Relaxed structures from a DFT study of the aqueous cleavage of the Si-Ge bond of SiH2(OH)-GeH3 (a cluster model of SiGe) by HF2⁻; 3 further explicit waters

They can include metastable forms and fragments. Learned potentials proposed many of the starting structures.

The reactants' complex (2 F, 1 Ge, 13 H, 4 O and 1 Si atoms, charge -1, singlet), relaxed in B3LYP-D4 in a continuum of water:
21
pbc="F F F"
O -1.534 0.405 0.683
Si -2.344 -0.288 -0.587
Ge -0.873 -1.272 -2.199
F 0.126 2.352 0.271
F 1.929 1.518 -0.899
O 0.49 -0.941 2.115
O 2.317 -1.022 0.006
O 1.075 1.757 2.804
H -0.926 1.177 0.5
H -3.209 0.716 -1.266
H -3.211 -1.334 0.009
H -1.691 -1.887 -3.357
H -0.023 -2.401 -1.576
H 0.09 -0.23 -2.803
H 1.096 1.914 -0.371
H -0.3 -0.584 1.654
H 1.156 -1.031 1.395
H 1.942 -1.617 -0.662
H 2.199 -0.122 -0.371
H 0.942 0.789 2.709
H 0.75 2.101 1.946

The products' complex (2 F, 1 Ge, 13 H, 4 O and 1 Si atoms, charge -1, singlet), relaxed in B3LYP-D4 in a continuum of water:
21
pbc="F F F"
O 0.167 0.894 1.446
Si 1.102 -0.397 2.016
Ge -2.525 -0.697 -0.129
F 2.113 -0.234 0.572
F 0.099 -0.552 3.436
O 1.495 -1.498 -1.727
O 0.227 0.707 -2.954
O 0.252 2.451 -0.769
H 0.256 1.881 0.042
H 0.756 -1.779 1.598
H 2.288 -0.098 2.858
H -3.773 -1.335 -0.77
H -2.63 -0.815 1.401
H -2.451 0.784 -0.533
H 0.659 -0.092 -2.581
H -0.584 1.11 2.017
H 1.725 -1.065 -0.873
H 0.785 -2.117 -1.499
H -1.271 -1.437 -0.618
H 0.228 1.344 -2.204
H 1.083 2.946 -0.73

An intermediate (2 F, 1 Ge, 13 H, 4 O and 1 Si atoms, charge -1, singlet), relaxed in B3LYP-D4 in a continuum of water:
21
pbc="F F F"
O 1.323 -1.526 -0.059
Si 0.755 -0.146 -1.208
Ge -1.524 -0.894 -1.081
F 0.239 1.273 -2.197
F 3.631 -1.54 0.615
O 0.07 -0.856 2.305
O -1.191 2.87 -0.531
O -0.781 1.842 2.089
H 1.08 -2.422 -0.344
H 1.352 0.787 -0.222
H 1.591 -0.647 -2.329
H -1.629 -2.428 -0.884
H -2.336 -0.553 -2.356
H -2.296 -0.26 0.1
H 2.645 -1.541 0.32
H 0.551 -1.161 1.497
H 0.726 -0.897 3.016
H -2.124 2.738 -0.758
H -0.698 2.347 -1.201
H -0.486 0.906 2.076
H -0.898 2.107 1.152

An intermediate (2 F, 1 Ge, 13 H, 4 O and 1 Si atoms, charge -1, singlet), relaxed in B3LYP-D4 in a continuum of water:
21
pbc="F F F"
O -0.827 1.359 0.052
Si -2.431 1.149 -0.145
Ge -0.365 -2.418 -0.213
F -3.163 2.577 0.151
F 2.944 0.102 1.325
O 2.407 -0.66 -0.862
O 1.054 1.397 -1.956
O 0.345 0.283 2.135
H -0.365 0.984 0.869
H -2.732 0.853 -1.555
H -3 0.208 0.834
H -1.665 -1.652 -0.754
H -1.038 -3.869 -0.261
H -0.737 -2.175 1.336
H 0.358 1.463 -1.26
H 1.658 -1.317 -0.74
H 2.723 -0.243 0.341
H 1.522 2.245 -1.929
H 1.974 0.112 -1.324
H 1.305 0.238 1.927
H 0.032 -0.636 2.032
